Relaxed structures: Fm-3m K2Se(110) on P41212 MgAs4(103)

3 cells of K2Se(110) on 1 of MgAs4(103), with [1-10] along [010]; the film is strained by +0.0% and −1.1% in the plane and +0.5% along its normal. The learned potential PET-MAD placed the film on the substrate, for up to three pairs of terminations. DFT then relaxed up to 6 Å on each side of the interface, with the rest of the substrate held and the rest of the film rigid, and the same atoms of each slab alone.

The interface (96 As, 42 K, 24 Mg and 21 Se atoms), relaxed in r2SCAN+rVV10:
183
Lattice="5.4005 0 0 0 22.6622 0 0 0 53.76" pbc="T T F"
As 2.782 16.488 6.943
As 3.075 12.935 7.219
As 4.472 14.957 7.322
As 3.591 18.64 7.325
As 3.206 22.645 7.344
As 4.81 11.225 7.362
As 2.389 2.162 7.828
As 2.865 6.36 7.846
Mg 3.621 8.895 8.171
Mg 1.749 20.587 8.402
As 0.123 18.441 8.711
Mg 4.145 4.204 8.811
As 5.04 22.511 8.974
Mg 0.949 15.83 9.101
As 0.529 2.094 9.307
As 1.105 6.03 9.413
As 2.076 13.365 9.408
As 0.266 11.731 9.569
As 1.655 9.722 9.772
As 5.314 8.077 9.967
As 2.676 20.332 10.822
As 4.528 18.8 10.946
As 3.059 16.806 11.024
As 3.682 22.507 11.045
As 3.204 3.825 11.239
As 4.817 15.145 11.186
Mg 3.723 12.685 11.482
As 2.324 6.035 11.607
As 2.822 10.158 11.844
Mg 1.604 1.761 11.91
Mg 4.334 7.981 12.47
As 0.124 22.25 12.573
As 5.04 3.716 12.796
Mg 1.066 19.718 12.867
As 0.538 5.922 13.227
As 2.162 17.253 13.227
As 0.946 9.928 13.331
As 0.361 15.625 13.362
As 1.754 13.585 13.454
As 5.277 12.079 13.708
As 2.577 1.518 14.46
As 4.455 0.012 14.715
As 3.646 3.669 14.838
As 3.061 20.635 14.807
As 3.238 7.676 14.942
As 4.862 19.007 14.942
Mg 3.766 16.542 15.302
As 2.34 9.882 15.372
As 2.824 14.01 15.596
Mg 1.634 5.617 15.699
Mg 4.334 11.842 16.246
As 0.124 3.448 16.349
Mg 1.066 0.917 16.643
As 5.04 7.577 16.572
As 0.538 9.783 17.003
As 2.162 21.114 17.003
As 0.946 13.789 17.107
As 0.361 19.486 17.138
As 1.754 17.446 17.23
As 5.277 15.94 17.484
As 2.577 5.379 18.237
As 4.455 3.873 18.491
As 3.061 1.833 18.583
As 3.646 7.53 18.614
As 4.862 0.206 18.718
As 3.238 11.536 18.718
As 2.34 13.742 19.149
Mg 3.766 20.403 19.078
As 2.824 17.871 19.372
Mg 1.634 9.478 19.475
Mg 4.334 15.703 20.022
As 0.124 7.309 20.125
As 5.04 11.438 20.349
Mg 1.066 4.777 20.419
As 2.162 2.313 20.779
As 0.538 13.644 20.779
As 0.361 0.685 20.914
As 0.946 17.65 20.883
As 1.754 21.307 21.006
As 5.277 19.801 21.26
As 2.577 9.24 22.013
As 4.455 7.734 22.267
As 3.061 5.694 22.359
As 3.646 11.391 22.39
As 4.862 4.067 22.494
As 3.238 15.397 22.494
Mg 3.766 1.602 22.854
As 2.34 17.603 22.925
As 2.824 21.732 23.148
Mg 1.634 13.339 23.251
Mg 4.266 19.566 23.827
As 0.101 11.195 23.939
As 5.026 15.291 24.13
Mg 1.008 8.645 24.199
As 0.465 17.53 24.46
As 2.167 6.16 24.556
As 0.383 4.515 24.679
As 0.978 21.458 24.665
As 0.006 0.99 24.827
As 1.846 2.532 24.757
As 2.555 13.219 25.924
As 2.927 9.628 26.054
As 4.375 11.627 26.067
As 4.693 7.95 26.216
As 3.765 15.328 26.262
Mg 3.823 5.423 26.552
As 3.207 19.238 26.646
Mg 1.617 16.968 26.701
As 2.305 21.511 26.767
As 2.797 2.852 27.007
Mg 4.629 0.954 27.253
As 1.474 6.156 27.794
Mg 0.884 12.561 28.046
As 0.069 15.205 27.971
As 1.991 9.976 28.238
As 5.089 19.299 28.241
As 0.299 8.261 28.392
As 0.516 21.561 28.442
As 1.061 2.471 28.624
As 0.04 4.687 28.983
K 1.731 17.494 30.201
K 3.114 22.253 30.255
K 3.509 14.423 30.431
K 3.129 7.124 30.482
Se 4.347 19.26 30.578
K 3.666 10.71 30.75
Se 0.862 12.574 30.696
K 3.092 3.369 30.947
Se 0.406 5.084 31.385
K 0.356 21.639 33.079
Se 3.089 0.942 33.273
K 0.618 10.645 33.317
Se 2.936 16.183 33.312
Se 3.248 8.785 33.391
K 0.352 14.313 33.354
K 0.181 17.978 33.38
K 0.391 2.745 33.536
K 0.504 7.074 33.652
K 3.098 2.974 36.044
Se 0.398 4.863 36.044
K 3.098 6.751 36.044
K 3.098 10.528 36.044
Se 0.398 12.417 36.044
K 3.098 14.305 36.044
K 3.098 18.082 36.044
Se 0.398 19.971 36.044
K 3.098 21.859 36.044
Se 3.098 1.086 38.757
K 0.398 2.974 38.757
K 0.398 6.751 38.757
Se 3.098 8.64 38.757
K 0.398 10.528 38.757
K 0.398 14.305 38.757
Se 3.098 16.194 38.757
K 0.398 18.082 38.757
K 0.398 21.859 38.757
K 3.098 2.974 41.47
Se 0.398 4.863 41.47
K 3.098 6.751 41.47
K 3.098 10.528 41.47
Se 0.398 12.417 41.47
K 3.098 14.305 41.47
K 3.098 18.082 41.47
Se 0.398 19.971 41.47
K 3.098 21.859 41.47
K 0.394 2.968 44.131
K 0.394 6.762 44.134
K 0.394 10.522 44.131
K 0.394 14.316 44.134
K 0.394 18.076 44.131
K 0.394 21.87 44.134
Se 3.091 1.088 44.243
Se 3.091 8.642 44.243
Se 3.091 16.196 44.243
Se 0.39 4.864 46.724
Se 0.39 12.418 46.724
Se 0.39 19.972 46.724
K 3.094 3.107 46.854
K 3.092 6.629 46.856
K 3.094 10.661 46.854
K 3.092 14.183 46.856
K 3.094 18.215 46.854
K 3.092 21.737 46.856

The strained slab of Fm-3m K2Se(110) alone (42 K and 21 Se atoms), relaxed in r2SCAN+rVV10:
63
Lattice="5.4005 0 0 0 22.6622 0 0 0 30.24" pbc="T T F"
K 3.095 3.083 7.022
K 3.091 6.61 7.026
K 3.118 10.646 7.032
K 3.115 14.165 7.035
K 3.081 18.226 7.035
K 3.087 21.738 7.033
Se 0.393 4.847 7.154
Se 0.414 12.402 7.165
Se 0.383 19.977 7.16
Se 3.091 1.084 9.647
Se 3.1 8.629 9.643
Se 3.1 16.193 9.639
K 0.392 2.948 9.749
K 0.4 6.758 9.741
K 0.402 10.497 9.75
K 0.407 14.32 9.742
K 0.402 18.059 9.742
K 0.393 21.879 9.751
K 3.101 2.968 12.406
Se 0.401 4.856 12.406
K 3.101 6.745 12.406
K 3.101 10.522 12.406
Se 0.401 12.411 12.406
K 3.101 14.299 12.406
K 3.101 18.076 12.406
Se 0.401 19.965 12.406
K 3.101 21.853 12.406
Se 3.101 1.079 15.119
K 0.401 2.968 15.119
K 0.401 6.745 15.119
Se 3.101 8.633 15.119
K 0.401 10.522 15.119
K 0.401 14.299 15.119
Se 3.101 16.188 15.119
K 0.401 18.076 15.119
K 0.401 21.853 15.119
K 3.101 2.968 17.833
Se 0.401 4.856 17.833
K 3.101 6.745 17.833
K 3.101 10.522 17.833
Se 0.401 12.411 17.833
K 3.101 14.299 17.833
K 3.101 18.076 17.833
Se 0.401 19.965 17.833
K 3.101 21.853 17.833
K 0.397 2.962 20.493
K 0.397 6.755 20.496
K 0.397 10.516 20.493
K 0.397 14.309 20.496
K 0.397 18.07 20.493
K 0.397 21.863 20.496
Se 3.094 1.082 20.605
Se 3.094 8.636 20.605
Se 3.094 16.19 20.605
Se 0.393 4.858 23.086
Se 0.393 12.412 23.086
Se 0.393 19.966 23.086
K 3.097 3.101 23.216
K 3.095 6.623 23.218
K 3.097 10.655 23.216
K 3.095 14.177 23.218
K 3.097 18.209 23.216
K 3.095 21.731 23.218

The interface (96 As, 42 K, 24 Mg and 21 Se atoms), relaxed in r2SCAN+rVV10:
183
Lattice="5.4005 0 0 0 22.6622 0 0 0 56" pbc="T T F"
As 1.636 2.958 7.206
As 1.744 5.447 7.303
As 5.091 4.253 7.742
As 2.862 12.7 8.627
As 3.184 22.543 8.806
As 4.628 11.218 8.906
As 2.414 2.11 9.412
As 2.765 6.189 9.434
Mg 3.554 8.75 9.655
As 0.03 18.384 10.002
Mg 1.513 20.619 10.044
Mg 4.323 4.029 10.275
As 4.935 22.468 10.479
As 2.07 13.465 10.755
As 0.527 1.971 10.918
Mg 1.09 16.15 10.904
As 0.955 6.01 11.033
As 0.218 11.796 11.052
As 1.629 9.77 11.223
As 5.285 8.143 11.494
As 4.646 18.792 12.255
As 2.699 20.279 12.323
As 3.152 16.83 12.55
As 3.65 22.461 12.588
As 3.225 3.824 12.704
As 4.836 15.113 12.691
Mg 3.676 12.701 12.977
As 2.334 6.024 13.098
As 2.802 10.166 13.31
Mg 1.628 1.733 13.4
Mg 4.334 7.981 13.966
As 0.124 22.25 14.069
As 5.04 3.716 14.292
Mg 1.066 19.718 14.363
As 0.538 5.922 14.723
As 2.162 17.253 14.723
As 0.946 9.928 14.827
As 0.361 15.625 14.858
As 1.754 13.585 14.95
As 5.277 12.079 15.204
As 2.577 1.518 15.957
As 4.455 0.012 16.211
As 3.646 3.669 16.334
As 3.061 20.635 16.303
As 3.238 7.676 16.438
As 4.862 19.007 16.438
Mg 3.766 16.542 16.798
As 2.34 9.882 16.869
As 2.824 14.01 17.092
Mg 1.634 5.617 17.195
Mg 4.334 11.842 17.742
As 0.124 3.448 17.845
Mg 1.066 0.917 18.139
As 5.04 7.577 18.069
As 0.538 9.783 18.499
As 2.162 21.114 18.499
As 0.946 13.789 18.603
As 0.361 19.486 18.634
As 1.754 17.446 18.726
As 5.277 15.94 18.98
As 2.577 5.379 19.733
As 4.455 3.873 19.987
As 3.061 1.833 20.079
As 3.646 7.53 20.11
As 4.862 0.206 20.214
As 3.238 11.536 20.214
As 2.34 13.742 20.645
Mg 3.766 20.403 20.574
As 2.824 17.871 20.868
Mg 1.634 9.478 20.971
Mg 4.334 15.703 21.518
As 0.124 7.309 21.621
As 5.04 11.438 21.845
Mg 1.066 4.777 21.915
As 2.162 2.313 22.275
As 0.538 13.644 22.275
As 0.361 0.685 22.41
As 0.946 17.65 22.379
As 1.754 21.307 22.502
As 5.277 19.801 22.757
As 2.577 9.24 23.509
As 4.455 7.734 23.763
As 3.061 5.694 23.855
As 3.646 11.391 23.886
As 4.862 4.067 23.99
As 3.238 15.397 23.99
Mg 3.766 1.602 24.35
As 2.34 17.603 24.421
As 2.824 21.732 24.644
Mg 1.634 13.339 24.747
Mg 4.323 19.588 25.299
As 0.104 11.133 25.419
As 5.076 15.255 25.578
Mg 0.944 8.568 25.71
As 2.178 6.183 26.047
As 0.525 17.477 26.054
As 0.921 21.556 26.096
As 0.441 4.508 26.169
As 5.378 1.082 26.342
As 1.91 2.554 26.466
As 2.468 13.073 27.368
As 2.924 9.424 27.53
As 4.28 11.481 27.496
As 3.766 15.102 27.661
As 3.24 19.448 27.816
Mg 3.858 5.197 27.935
As 4.752 7.825 27.962
As 2.258 21.647 28.144
Mg 1.841 17.028 28.326
Mg 4.181 0.959 28.622
As 2.584 3.046 28.768
As 0.234 14.687 29.189
As 5.134 19.504 29.397
As 2.054 9.984 29.719
As 0.443 21.792 29.793
Mg 0.14 11.951 29.913
As 0.046 8.727 30.122
As 3.041 16.989 30.669
As 3.391 19.379 31.079
As 5.078 15.96 31.199
K 1.809 2.752 32.037
K 1.872 6.35 32.042
K 2.383 14.037 32.282
Se 5.174 11.977 32.449
Se 4.539 4.499 32.475
K 2.508 10.132 32.79
K 1.712 21.566 32.797
K 1.586 17.801 33.317
Se 4.373 19.61 33.284
K 4.594 2.679 35.15
K 4.776 6.264 35.176
K 4.797 13.703 35.209
Se 1.891 0.727 35.35
Se 2.134 8.192 35.308
K 4.895 9.995 35.355
Se 2.029 15.559 35.429
K 4.638 17.332 35.636
K 4.589 21.691 35.66
K 2.021 2.479 38.056
Se 4.721 4.368 38.056
K 2.021 6.256 38.056
K 2.021 10.033 38.056
Se 4.721 11.922 38.056
K 2.021 13.81 38.056
K 2.021 17.587 38.056
Se 4.721 19.476 38.056
K 2.021 21.364 38.056
Se 2.021 0.591 40.769
K 4.721 2.479 40.769
K 4.721 6.256 40.769
Se 2.021 8.145 40.769
K 4.721 10.033 40.769
K 4.721 13.81 40.769
Se 2.021 15.699 40.769
K 4.721 17.587 40.769
K 4.721 21.364 40.769
K 2.021 2.479 43.483
Se 4.721 4.368 43.483
K 2.021 6.256 43.483
K 2.021 10.033 43.483
Se 4.721 11.922 43.483
K 2.021 13.81 43.483
K 2.021 17.587 43.483
Se 4.721 19.476 43.483
K 2.021 21.364 43.483
K 4.718 2.473 46.144
K 4.718 6.267 46.146
K 4.718 10.027 46.144
K 4.718 13.821 46.146
K 4.718 17.581 46.144
K 4.718 21.375 46.146
Se 2.014 0.593 46.256
Se 2.014 8.147 46.256
Se 2.014 15.701 46.256
Se 4.714 4.369 48.736
Se 4.714 11.923 48.736
Se 4.714 19.477 48.736
K 2.017 2.612 48.866
K 2.015 6.134 48.868
K 2.017 10.166 48.866
K 2.015 13.688 48.868
K 2.017 17.72 48.866
K 2.015 21.242 48.868
